Relaxed structures from a DFT study of H2O2 adsorbed on Si(100)-(2×1), with one OH and one H on each dimer, and every OH on the same side of the row

They can include metastable forms and reference structures, such as a clean host or a free molecule. Learned potentials proposed many of the starting structures, and made any amorphous part.

A slab (H26O6Si56), relaxed in r2SCAN+rVV10 with the first 32 atoms held:
88
Lattice="10.8715 0 0 0 10.8715 0 0 0 28" pbc="T T F"
H 0.806 0.806 5.006
H 6.239 0.804 5
H 1.912 1.912 5.006
H 7.35 1.914 5
H 3.524 3.524 5.006
H 8.957 3.522 5
H 4.63 4.63 5.006
H 10.068 4.632 5
H 0.804 6.239 5
H 6.242 6.242 5.006
H 7.348 7.348 5.006
H 1.914 7.35 5
H 3.522 8.957 5
H 8.959 8.959 5.006
H 4.632 10.068 5
H 10.066 10.066 5.006
Si 0 0 5.928
Si 5.436 0 5.928
Si 2.718 2.718 5.928
Si 8.154 2.718 5.928
Si 0 5.436 5.928
Si 5.436 5.436 5.928
Si 2.718 8.154 5.928
Si 8.154 8.154 5.928
Si 4.077 1.359 7.287
Si 9.513 1.359 7.287
Si 1.359 4.077 7.287
Si 6.795 4.077 7.287
Si 4.077 6.795 7.287
Si 9.513 6.795 7.287
Si 1.359 9.513 7.287
Si 6.795 9.513 7.287
Si 8.133 0.025 8.644
Si 5.46 2.704 8.644
Si 10.849 2.738 8.645
Si 8.171 5.409 8.643
Si 2.697 5.46 8.645
Si 0.03 8.134 8.642
Si 5.411 8.176 8.643
Si 2.735 10.846 8.643
Si 1.351 1.351 9.924
Si 4.082 4.087 9.928
Si 6.782 6.784 9.92
Si 9.526 9.521 9.916
Si 6.799 1.367 10.077
Si 9.509 4.074 10.079
Si 1.369 6.802 10.082
Si 4.069 9.508 10.08
Si 2.739 2.693 11.221
Si 8.184 8.125 11.201
Si 5.428 5.443 11.275
Si 0.002 10.868 11.268
Si 5.433 0.005 11.456
Si 8.158 2.716 11.49
Si 0.009 5.431 11.46
Si 2.725 8.151 11.502
Si 6.883 9.43 12.637
Si 4.013 1.419 12.73
Si 1.439 3.986 12.674
Si 6.726 4.144 12.738
Si 9.456 6.854 12.713
Si 9.579 1.291 12.765
Si 4.138 6.728 12.793
Si 1.299 9.583 12.75
Si 4.934 3.212 13.948
Si 7.667 5.938 13.936
Si 5.989 7.677 13.917
Si 10.363 8.651 13.932
Si 8.624 10.333 13.925
Si 2.222 0.508 13.958
Si 0.517 2.232 13.953
Si 3.186 4.89 13.96
H 5.298 2.837 15.348
H 8.034 5.595 15.343
H 10.686 8.275 15.343
H 2.597 0.158 15.358
O 7.977 10.597 15.444
O 0.056 2.699 15.479
O 2.558 5.183 15.468
O 5.643 8.223 15.47
H 1.926 7.303 15.567
H 6.194 8.958 15.773
H 0.629 3.351 15.899
O 2.426 8.062 15.911
H 8.516 0.216 16.073
H 3.07 5.777 16.062
H 4.251 7.734 16.312
O 3.426 7.368 16.712

A slab (H26O6Si56), relaxed in r2SCAN+rVV10 with the first 32 atoms held:
88
Lattice="10.8715 0 0 0 10.8715 0 0 0 28" pbc="T T F"
H 0.806 0.806 5.006
H 6.239 0.804 5
H 1.912 1.912 5.006
H 7.35 1.914 5
H 3.524 3.524 5.006
H 8.957 3.522 5
H 4.63 4.63 5.006
H 10.068 4.632 5
H 0.804 6.239 5
H 6.242 6.242 5.006
H 7.348 7.348 5.006
H 1.914 7.35 5
H 3.522 8.957 5
H 8.959 8.959 5.006
H 4.632 10.068 5
H 10.066 10.066 5.006
Si 0 0 5.928
Si 5.436 0 5.928
Si 2.718 2.718 5.928
Si 8.154 2.718 5.928
Si 0 5.436 5.928
Si 5.436 5.436 5.928
Si 2.718 8.154 5.928
Si 8.154 8.154 5.928
Si 4.077 1.359 7.287
Si 9.513 1.359 7.287
Si 1.359 4.077 7.287
Si 6.795 4.077 7.287
Si 4.077 6.795 7.287
Si 9.513 6.795 7.287
Si 1.359 9.513 7.287
Si 6.795 9.513 7.287
Si 8.133 0.023 8.643
Si 5.457 2.702 8.644
Si 10.85 2.739 8.643
Si 8.173 5.411 8.643
Si 2.696 5.461 8.646
Si 0.027 8.134 8.643
Si 5.411 8.176 8.643
Si 2.736 10.847 8.645
Si 1.35 1.353 9.925
Si 4.079 4.085 9.927
Si 6.786 6.788 9.919
Si 9.523 9.519 9.918
Si 6.795 1.364 10.075
Si 9.515 4.077 10.077
Si 1.367 6.804 10.085
Si 4.066 9.501 10.08
Si 2.729 2.703 11.23
Si 8.177 8.131 11.212
Si 5.43 5.443 11.263
Si 0.01 10.859 11.262
Si 8.162 2.714 11.476
Si 0.006 5.439 11.468
Si 2.72 8.15 11.508
Si 5.432 10.866 11.454
Si 9.575 1.282 12.741
Si 4.005 1.406 12.718
Si 1.427 3.995 12.7
Si 6.741 4.149 12.721
Si 9.456 6.867 12.724
Si 6.875 9.43 12.66
Si 4.136 6.72 12.784
Si 1.295 9.579 12.764
Si 0.498 2.22 13.944
Si 4.96 3.188 13.912
Si 3.229 4.863 13.938
Si 7.668 5.938 13.939
Si 5.973 7.663 13.924
Si 8.628 10.34 13.928
Si 2.213 0.513 13.957
Si 10.363 8.659 13.953
O 2.766 8.21 15.249
H 5.298 2.843 15.33
H 8.029 5.581 15.345
H 2.589 0.203 15.366
H 10.689 8.29 15.36
O 8.006 10.655 15.448
O 0 2.647 15.474
O 2.729 5.079 15.542
O 5.533 8.176 15.465
H 3.7 8.313 15.521
H 6.106 8.857 15.84
H 0.575 3.267 15.934
H 8.568 0.287 16.044
H 3.442 4.99 16.182
H 2.134 6.727 16.202
O 2.176 7.666 16.459

A slab (H26O6Si56), relaxed in r2SCAN+rVV10 with the first 32 atoms held:
88
Lattice="10.8715 0 0 0 10.8715 0 0 0 28" pbc="T T F"
H 0.806 0.806 5.006
H 6.239 0.804 5
H 1.912 1.912 5.006
H 7.35 1.914 5
H 3.524 3.524 5.006
H 8.957 3.522 5
H 4.63 4.63 5.006
H 10.068 4.632 5
H 0.804 6.239 5
H 6.242 6.242 5.006
H 7.348 7.348 5.006
H 1.914 7.35 5
H 3.522 8.957 5
H 8.959 8.959 5.006
H 4.632 10.068 5
H 10.066 10.066 5.006
Si 0 0 5.928
Si 5.436 0 5.928
Si 2.718 2.718 5.928
Si 8.154 2.718 5.928
Si 0 5.436 5.928
Si 5.436 5.436 5.928
Si 2.718 8.154 5.928
Si 8.154 8.154 5.928
Si 4.077 1.359 7.287
Si 9.513 1.359 7.287
Si 1.359 4.077 7.287
Si 6.795 4.077 7.287
Si 4.077 6.795 7.287
Si 9.513 6.795 7.287
Si 1.359 9.513 7.287
Si 6.795 9.513 7.287
Si 8.134 0.022 8.642
Si 5.458 2.7 8.645
Si 10.868 2.733 8.642
Si 8.156 5.421 8.64
Si 2.692 5.463 8.647
Si 0.026 8.133 8.644
Si 5.42 8.157 8.644
Si 2.732 10.861 8.646
Si 4.078 4.086 9.925
Si 9.518 9.515 9.92
Si 1.382 1.379 9.961
Si 9.516 4.083 10.03
Si 6.769 6.769 9.961
Si 4.067 9.497 10.044
Si 6.797 1.362 10.074
Si 1.36 6.799 10.087
Si 0.009 0 11.249
Si 8.165 8.136 11.23
Si 2.757 2.754 11.293
Si 5.396 5.407 11.315
Si 8.191 2.73 11.436
Si 10.843 5.43 11.445
Si 5.424 10.841 11.427
Si 2.735 8.159 11.478
Si 9.572 1.286 12.724
Si 4.031 1.387 12.719
Si 1.38 4.019 12.711
Si 6.788 4.143 12.722
Si 9.447 6.862 12.727
Si 6.86 9.432 12.679
Si 1.295 9.579 12.729
Si 4.127 6.738 12.789
Si 2.215 0.504 13.94
Si 0.487 2.211 13.945
Si 10.357 8.669 13.923
Si 8.638 10.344 13.913
Si 5.68 2.504 13.974
Si 7.662 5.954 13.96
Si 5.948 7.678 13.963
Si 2.602 5.471 14.1
H 6.691 1.449 14.261
O 1.44 6.515 14.644
H 2.578 0.144 15.348
H 8.037 5.586 15.359
H 1.687 7.048 15.406
H 10.632 8.404 15.366
O 10.863 2.585 15.491
O 5.212 3.095 15.478
H 3.966 4.204 15.472
O 3.171 4.776 15.46
O 5.518 8.171 15.491
O 8.127 10.633 15.482
H 6.13 8.796 15.896
H 8.719 0.302 16.013
H 0.571 3.182 15.974
H 5.095 2.43 16.163
